Relaxed structures: P63mc PbI2(0001) [4H polytype] on P4/mmm K2PdCl4(111)

7 cells of PbI2(0001) on 2 of K2PdCl4(111), with [1-100] along [01-1]; the film is strained by +2.0% and −2.2% in the plane and +0.1% along its normal. The learned potential PET-MAD placed the film on the substrate, for up to three pairs of terminations. DFT then relaxed up to 6 Å on each side of the interface, with the rest of the substrate held and the rest of the film rigid, and the same atoms of each slab alone.

The interface (48 Cl, 56 I, 24 K, 28 Pb and 12 Pd atoms), relaxed in r2SCAN+rVV10:
168
Lattice="8.0715 0 0 -3.9867 15.6429 0 0 0 60.48" pbc="T T F"
Cl 6.5 1.218 7.366
Cl 4.507 9.039 7.366
K 4.029 0.141 8.829
Pd 7.952 0.09 8.766
Cl 1.327 1.905 8.751
K 6.932 3.882 8.831
Cl 4.553 6.061 8.76
Pd 5.958 7.912 8.766
K 2.035 7.962 8.829
Cl -0.667 9.726 8.751
K 4.939 11.704 8.831
Cl 2.56 13.883 8.76
Cl -0.602 6.741 10.103
Cl -2.596 14.562 10.103
Cl 4.53 2.749 10.499
Cl 2.537 10.571 10.499
K 1.922 1.602 11.904
Pd 5.972 1.633 11.93
Cl -0.672 3.462 11.924
K 4.999 5.561 11.909
Cl 2.558 7.62 11.926
K -0.071 9.424 11.904
Pd 3.979 9.455 11.93
Cl -2.666 11.284 11.924
K 3.005 13.382 11.909
Cl 0.564 15.442 11.926
Cl 7.401 0.521 13.377
Cl 5.407 8.343 13.377
Cl 2.566 4.278 13.58
Cl 0.573 12.1 13.58
Cl 2.566 1.346 15.037
K -0.049 3.174 15.037
Pd 3.987 3.174 15.037
Cl 5.407 5.002 15.037
K 2.99 7.085 15.037
Cl 0.573 9.168 15.037
K -2.042 10.996 15.037
Pd 1.993 10.996 15.037
Cl 3.414 12.824 15.037
K 0.997 14.907 15.037
Cl 5.407 2.07 16.494
Cl 3.414 9.892 16.494
Cl 0.573 5.827 16.697
Cl -1.421 13.649 16.697
K 2.99 0.813 18.154
Cl 0.573 2.895 18.154
Pd 1.993 4.723 18.154
K 6.029 4.723 18.154
Cl 3.414 6.551 18.154
K 0.997 8.634 18.154
Cl -1.421 10.717 18.154
Pd 0 12.545 18.154
K 4.036 12.545 18.154
Cl 1.421 14.373 18.154
Cl 3.414 3.619 19.611
Cl 1.421 11.441 19.611
Cl -1.421 7.376 19.814
Cl -3.414 15.198 19.814
Cl 6.67 4.439 21.238
Pd 0.025 6.264 21.244
Cl 3.406 0.269 21.273
K 0.974 2.336 21.261
K 4.07 6.295 21.286
Cl 1.44 8.1 21.266
K -1 10.161 21.311
Cl 4.65 12.255 21.283
Pd -2 14.084 21.272
K 2.041 14.103 21.278
Cl 1.473 5.137 22.654
Cl -0.575 12.975 22.722
Cl 6.513 1.153 22.973
Cl 4.636 8.989 23.093
Pd 8.018 0.008 24.334
Cl 1.364 1.844 24.339
K -0.996 3.919 24.307
Cl 4.703 5.973 24.385
Pd -1.906 7.776 24.365
K 2.065 7.781 24.372
Cl -0.515 9.635 24.434
K -2.966 11.802 24.434
Cl 2.616 13.808 24.36
K -0.044 15.613 24.397
Cl -0.375 6.553 25.581
Cl -2.589 14.546 25.72
I 2.711 1.712 28.04
I 2.641 6.182 28.013
I 6.624 3.845 28.063
I 2.746 10.634 28.122
I 2.524 15.066 28.092
I -1.503 8.494 28.229
I -1.252 12.635 28.218
Pb -2.751 15.06 29.797
Pb 1.259 3.912 29.907
Pb 5.253 6.141 29.938
Pb 5.261 1.656 30.006
Pb 1.244 8.379 29.95
Pb 1.331 12.835 30.084
Pb 5.314 10.598 30.188
I -0.057 1.652 31.764
I 3.836 3.925 31.842
I -0.142 6.125 31.797
I -0.199 15.068 31.82
I 3.847 8.283 31.893
I -0.045 10.559 31.948
I 3.982 13.014 31.915
I 2.463 1.671 35.166
I 6.506 3.906 35.166
I 2.477 6.14 35.166
I -1.552 8.375 35.166
I 2.491 10.61 35.166
I -1.538 12.845 35.166
I 2.505 15.079 35.166
Pb -0.195 1.675 37.047
Pb 3.848 3.909 37.047
Pb -0.181 6.144 37.047
Pb 3.862 8.379 37.047
Pb -0.167 10.614 37.047
Pb 3.876 12.848 37.047
Pb -0.153 15.083 37.047
I 5.215 1.673 38.933
I 1.186 3.908 38.933
I 5.229 6.142 38.933
I 1.2 8.377 38.933
I 5.242 10.612 38.933
I 1.214 12.847 38.933
I -2.815 15.081 38.933
I 2.546 1.673 42.243
I 6.589 3.907 42.243
I 2.56 6.142 42.243
I -1.468 8.377 42.243
I 2.574 10.611 42.243
I -1.454 12.846 42.243
I 2.588 15.081 42.243
Pb 5.197 1.676 44.123
Pb 1.168 3.911 44.123
Pb 5.211 6.145 44.123
Pb 1.182 8.38 44.123
Pb 5.225 10.615 44.123
Pb 1.196 12.849 44.123
Pb -2.832 15.084 44.123
I -0.217 1.679 46.006
I 3.826 3.914 46.006
I -0.203 6.148 46.006
I 3.84 8.383 46.006
I -0.189 10.618 46.006
I 3.854 12.852 46.006
I -0.175 15.087 46.006
I 2.409 1.685 49.331
I 6.452 3.919 49.331
I 2.423 6.154 49.331
I -1.606 8.389 49.331
I 2.437 10.623 49.331
I -1.592 12.858 49.331
I 2.451 15.093 49.331
Pb -0.239 1.684 51.21
Pb 3.804 3.919 51.21
Pb -0.225 6.153 51.21
Pb 3.818 8.388 51.21
Pb -0.21 10.623 51.21
Pb 3.832 12.857 51.21
Pb -0.197 15.092 51.21
I 5.183 1.676 53.096
I 1.155 3.911 53.096
I 5.197 6.146 53.096
I 1.169 8.38 53.096
I 5.211 10.615 53.096
I 1.182 12.85 53.096
I -2.846 15.084 53.096

The strained slab of P63mc PbI2(0001) [4H polytype] alone (56 I and 28 Pb atoms), relaxed in r2SCAN+rVV10:
84
Lattice="8.0715 0 0 -3.9867 15.6429 0 0 0 38.4" pbc="T T F"
I 2.616 1.633 6.687
I 6.661 3.869 6.688
I 2.634 6.103 6.687
I -1.396 8.338 6.683
I 2.647 10.569 6.686
I -1.382 12.805 6.686
I 2.657 15.04 6.685
Pb 5.267 1.64 8.573
Pb 1.24 3.876 8.574
Pb 5.284 6.111 8.574
Pb 1.253 8.344 8.574
Pb 5.296 10.577 8.574
Pb 1.267 12.812 8.575
Pb -2.763 15.049 8.573
I -0.153 1.642 10.455
I 3.889 3.877 10.453
I -0.139 6.113 10.46
I 3.903 8.346 10.456
I -0.128 10.578 10.458
I 3.915 12.812 10.455
I -0.114 15.048 10.454
I 2.463 1.655 13.788
I 6.506 3.89 13.788
I 2.477 6.125 13.788
I -1.552 8.359 13.788
I 2.491 10.594 13.788
I -1.537 12.829 13.788
I 2.505 15.063 13.788
Pb -0.194 1.659 15.668
Pb 3.849 3.893 15.668
Pb -0.18 6.128 15.668
Pb 3.863 8.363 15.668
Pb -0.166 10.598 15.668
Pb 3.877 12.832 15.668
Pb -0.152 15.067 15.668
I 5.215 1.657 17.555
I 1.186 3.892 17.555
I 5.229 6.127 17.555
I 1.2 8.361 17.555
I 5.243 10.596 17.555
I 1.214 12.831 17.555
I -2.814 15.065 17.555
I 2.547 1.657 20.864
I 6.59 3.891 20.864
I 2.561 6.126 20.864
I -1.468 8.361 20.864
I 2.575 10.596 20.864
I -1.454 12.83 20.864
I 2.589 15.065 20.864
Pb 5.197 1.66 22.744
Pb 1.169 3.895 22.744
Pb 5.211 6.129 22.744
Pb 1.183 8.364 22.744
Pb 5.225 10.599 22.744
Pb 1.197 12.834 22.744
Pb -2.832 15.068 22.744
I -0.217 1.663 24.627
I 3.826 3.898 24.627
I -0.203 6.133 24.627
I 3.84 8.367 24.627
I -0.189 10.602 24.627
I 3.854 12.837 24.627
I -0.175 15.071 24.627
I 2.409 1.669 27.952
I 6.452 3.903 27.952
I 2.423 6.138 27.952
I -1.605 8.373 27.952
I 2.437 10.608 27.952
I -1.591 12.842 27.952
I 2.451 15.077 27.952
Pb -0.238 1.668 29.831
Pb 3.805 3.903 29.831
Pb -0.224 6.137 29.831
Pb 3.819 8.372 29.831
Pb -0.21 10.607 29.831
Pb 3.833 12.841 29.831
Pb -0.196 15.076 29.831
I 5.184 1.66 31.717
I 1.155 3.895 31.717
I 5.198 6.13 31.717
I 1.169 8.364 31.717
I 5.212 10.599 31.717
I 1.183 12.834 31.717
I -2.846 15.069 31.717
